Relaxed structures: LiAlI4

Biaxial strain was applied to LiAlI4 in the (100) plane. Positive strain is tensile. The atoms and the rest of the lattice relaxed, so that the only stress is the imposed one.

LiAlI4 (I-4), relaxed in HSE06 (our DFT code):
{"group": "I-4", "cell": {"a": 6.756, "c": 11.432}, "sites": [["Al", "2d", 0, 0.5, 0.75], ["I", "8g", 0.2209, 0.2788, 0.875], ["Li", "2a", 0, 0, 0]]}

LiAlI4 (I-4), relaxed in WC (GPAW):
{"group": "I-4", "cell": {"a": 6.553, "c": 11.16}, "sites": [["Al", "2d", 0, 0.5, 0.75], ["I", "8g", 0.218, 0.7393, 0.6221], ["Li", "2a", 0, 0, 0]]}

LiAlI4 (I-4), relaxed in r2SCAN+D3(BJ)-ATM (our DFT code) (doubtful: it relaxed to a cell whose proportions differ from the given one's by over 8%):
{"group": "I-4", "cell": {"a": 6.354, "c": 11.616}, "sites": [["Al", "2d", 0, 0.5, 0.75], ["I", "8g", 0.2253, 0.7447, 0.6266], ["Li", "2a", 0, 0, 0]]}

LiAlI4 (I-4), relaxed in TM (VASP):
{"group": "I-4", "cell": {"a": 6.281, "c": 11.479}, "sites": [["Al", "2d", 0, 0.5, 0.75], ["I", "8g", 0.2265, 0.7493, 0.6262], ["Li", "2a", 0, 0, 0]]}

LiAlI4 (I-4), -0.5% biaxial strain in the (100) plane, relaxed in HSE06 (our DFT code):
{"group": "C2", "cell": {"a": 9.577, "b": 11.336, "c": 6.744, "beta": 134.74}, "sites": [["Al", "2b", 0, 0.2502, 0.5], ["I", "4c", 0.2198, 0.376, 0.9414], ["I", "4c", 0.2201, 0.1244, 0.4988], ["Li", "2a", 0, 0.9991, 0]]}

LiAlI4 (I-4), -0.5% biaxial strain in the (100) plane, relaxed in PBEsol (our DFT code):
{"group": "C2", "cell": {"a": 9.124, "b": 11.207, "c": 6.423, "beta": 134.71}, "sites": [["Al", "2b", 0, 0.7498, 0.5], ["I", "4c", 0.2204, 0.6229, 0.4768], ["I", "4c", 0.2419, 0.8766, 0.9637], ["Li", "2a", 0, 0.0011, 0]]}

LiAlI4 (I-4), -0.5% biaxial strain in the (100) plane, relaxed in r2SCAN (our DFT code):
{"group": "C2", "cell": {"a": 9.261, "b": 11.502, "c": 6.519, "beta": 134.73}, "sites": [["Al", "2b", 0, 0.7498, 0.5], ["I", "4c", 0.2215, 0.6254, 0.4855], ["I", "4c", 0.2345, 0.8742, 0.9571], ["Li", "2a", 0, 0.0009, 0]]}

LiAlI4 (I-4), -0.5% biaxial strain in the (100) plane, relaxed in WC (GPAW):
{"group": "C2", "cell": {"a": 9.273, "b": 11.092, "c": 6.527, "beta": 134.73}, "sites": [["Al", "2b", 0, 0.7498, 0.5], ["I", "4c", 0.2173, 0.6215, 0.4768], ["I", "4c", 0.2389, 0.878, 0.9576], ["Li", "2a", 0, 0.0011, 0]]}

LiAlI4 (I-4), -0.5% biaxial strain in the (100) plane, relaxed in r2SCAN+D3(BJ)-ATM (our DFT code):
{"group": "C2", "cell": {"a": 8.983, "b": 11.552, "c": 6.324, "beta": 134.69}, "sites": [["Al", "2b", 0, 0.7499, 0.5], ["I", "4c", 0.2248, 0.6262, 0.4788], ["I", "4c", 0.2445, 0.8735, 0.9702], ["Li", "2a", 0, 0.0009, 0]]}

LiAlI4 (I-4), -1% biaxial strain in the (100) plane, relaxed in HSE06 (our DFT code):
{"group": "C2", "cell": {"a": 9.572, "b": 11.28, "c": 6.711, "beta": 134.44}, "sites": [["Al", "2b", 0, 0.2504, 0.5], ["I", "4c", 0.2189, 0.3765, 0.9418], ["I", "4c", 0.22, 0.1242, 0.4981], ["Li", "2a", 0, 0.998, 0]]}

LiAlI4 (I-4), -1% biaxial strain in the (100) plane, relaxed in PBEsol (our DFT code):
{"group": "C2", "cell": {"a": 9.123, "b": 11.151, "c": 6.39, "beta": 134.42}, "sites": [["Al", "2b", 0, 0.7497, 0.5], ["I", "4c", 0.2196, 0.6224, 0.4746], ["I", "4c", 0.2415, 0.8766, 0.9641], ["Li", "2a", 0, 0.0023, 0]]}

LiAlI4 (I-4), -1% biaxial strain in the (100) plane, relaxed in r2SCAN (our DFT code):
{"group": "C2", "cell": {"a": 9.258, "b": 11.444, "c": 6.486, "beta": 134.44}, "sites": [["Al", "2b", 0, 0.7497, 0.5], ["I", "4c", 0.2208, 0.6249, 0.4835], ["I", "4c", 0.2343, 0.8743, 0.9575], ["Li", "2a", 0, 0.0019, 0]]}

LiAlI4 (I-4), -1% biaxial strain in the (100) plane, relaxed in WC (GPAW):
{"group": "C2", "cell": {"a": 9.273, "b": 11.036, "c": 6.495, "beta": 134.44}, "sites": [["Al", "2b", 0, 0.2504, 0.5], ["I", "4c", 0.2163, 0.379, 0.9583], ["I", "4c", 0.2385, 0.122, 0.5188], ["Li", "2a", 0, 0.9975, 0]]}

LiAlI4 (I-4), -1% biaxial strain in the (100) plane, relaxed in r2SCAN+D3(BJ)-ATM (our DFT code):
{"group": "C2", "cell": {"a": 8.977, "b": 11.494, "c": 6.292, "beta": 134.39}, "sites": [["Al", "2b", 0, 0.7497, 0.5], ["I", "4c", 0.2244, 0.6258, 0.4771], ["I", "4c", 0.2443, 0.8735, 0.9705], ["Li", "2a", 0, 0.0018, 0]]}

LiAlI4 (I-4), -1.5% biaxial strain in the (100) plane, relaxed in HSE06 (our DFT code):
{"group": "C2", "cell": {"a": 9.569, "b": 11.223, "c": 6.677, "beta": 134.16}, "sites": [["Al", "2b", 0, 0.2507, 0.5], ["I", "4c", 0.218, 0.3771, 0.9423], ["I", "4c", 0.2199, 0.1242, 0.4972], ["Li", "2a", 0, 0.9969, 0]]}

LiAlI4 (I-4), -1.5% biaxial strain in the (100) plane, relaxed in PBEsol (our DFT code):
{"group": "C2", "cell": {"a": 9.124, "b": 11.095, "c": 6.358, "beta": 134.12}, "sites": [["Al", "2b", 0, 0.7495, 0.5], ["I", "4c", 0.2187, 0.6218, 0.4723], ["I", "4c", 0.2411, 0.8766, 0.9645], ["Li", "2a", 0, 0.0036, 0]]}

LiAlI4 (I-4), -1.5% biaxial strain in the (100) plane, relaxed in r2SCAN (our DFT code):
{"group": "C2", "cell": {"a": 9.256, "b": 11.386, "c": 6.454, "beta": 134.16}, "sites": [["Al", "2b", 0, 0.7495, 0.5], ["I", "4c", 0.2201, 0.6245, 0.4814], ["I", "4c", 0.2341, 0.8743, 0.958], ["Li", "2a", 0, 0.003, 0]]}

LiAlI4 (I-4), -1.5% biaxial strain in the (100) plane, relaxed in WC (GPAW):
{"group": "C2", "cell": {"a": 9.27, "b": 10.981, "c": 6.462, "beta": 134.14}, "sites": [["Al", "2b", 0, 0.2506, 0.5], ["I", "4c", 0.2152, 0.3796, 0.9587], ["I", "4c", 0.2382, 0.1221, 0.5176], ["Li", "2a", 0, 0.9961, 0]]}

LiAlI4 (I-4), -1.5% biaxial strain in the (100) plane, relaxed in r2SCAN+D3(BJ)-ATM (our DFT code):
{"group": "C2", "cell": {"a": 8.973, "b": 11.436, "c": 6.26, "beta": 134.08}, "sites": [["Al", "2b", 0, 0.7496, 0.5], ["I", "4c", 0.2239, 0.6253, 0.4753], ["I", "4c", 0.2441, 0.8735, 0.9708], ["Li", "2a", 0, 0.0027, 0]]}

LiAlI4 (I-4), -1.5% biaxial strain in the (100) plane, other dimensions held, relaxed in HSE06 (our DFT code):
{"group": "C2", "cell": {"a": 9.514, "b": 11.223, "c": 6.677, "beta": 134.57}, "sites": [["Al", "2b", 0, 0.2503, 0.5], ["I", "4c", 0.2194, 0.3766, 0.9454], ["I", "4c", 0.2234, 0.1241, 0.5016], ["Li", "2a", 0, 0.9982, 0]]}
